Relaxed crystal structures

U2SbAs3 (P-4m2), relaxed in r2SCAN:
{"group": "P-4m2", "cell": {"a": 4.076, "c": 8.467}, "sites": [["U", "2g", 0, 0.5, 0.2938], ["Sb", "1a", 0, 0, 0], ["As", "1b", 0.5, 0.5, 0], ["As", "2g", 0, 0.5, 0.6396]]}

U2Sb3As (P-4m2), relaxed in r2SCAN:
{"group": "P-4m2", "cell": {"a": 4.241, "c": 8.84}, "sites": [["U", "2g", 0, 0.5, 0.2693], ["Sb", "1a", 0, 0, 0], ["As", "1b", 0.5, 0.5, 0], ["Sb", "2g", 0, 0.5, 0.6354]]}

PaUAs4 (Pmma), relaxed in r2SCAN:
{"group": "Pmma", "cell": {"a": 5.644, "b": 5.658, "c": 8.274}, "sites": [["U", "2e", 0.25, 0, 0.2776], ["Pa", "2f", 0.25, 0.5, 0.7169], ["As", "4g", 0, 0.2628, 0], ["As", "2e", 0.25, 0, 0.6406], ["As", "2f", 0.25, 0.5, 0.3645]]}

PaUAs4 (P21/m), relaxed in r2SCAN:
{"group": "P2_1/m", "cell": {"a": 7.148, "b": 3.974, "c": 9.502, "beta": 90.44}, "sites": [["U", "2e", 0.2089, 0.25, 0.3476], ["Pa", "2e", 0.7075, 0.25, 0.1515], ["As", "2e", 0.1021, 0.25, 0.6713], ["As", "2e", 0.5885, 0.25, 0.8406], ["As", "2e", 0.0983, 0.25, 0.0449], ["As", "2e", 0.6066, 0.25, 0.4566]]}

PaUAs4 (P21/m), relaxed in r2SCAN:
{"group": "P2_1/m", "cell": {"a": 7.96, "b": 4.023, "c": 8.236, "beta": 89.91}, "sites": [["U", "2e", 0.1242, 0.25, 0.2815], ["Pa", "2e", 0.625, 0.25, 0.2792], ["As", "2e", 0.3733, 0.25, 0.0002], ["As", "2e", 0.8764, 0.25, 0.0016], ["As", "2e", 0.1289, 0.25, 0.6395], ["As", "2e", 0.6216, 0.25, 0.6376]]}
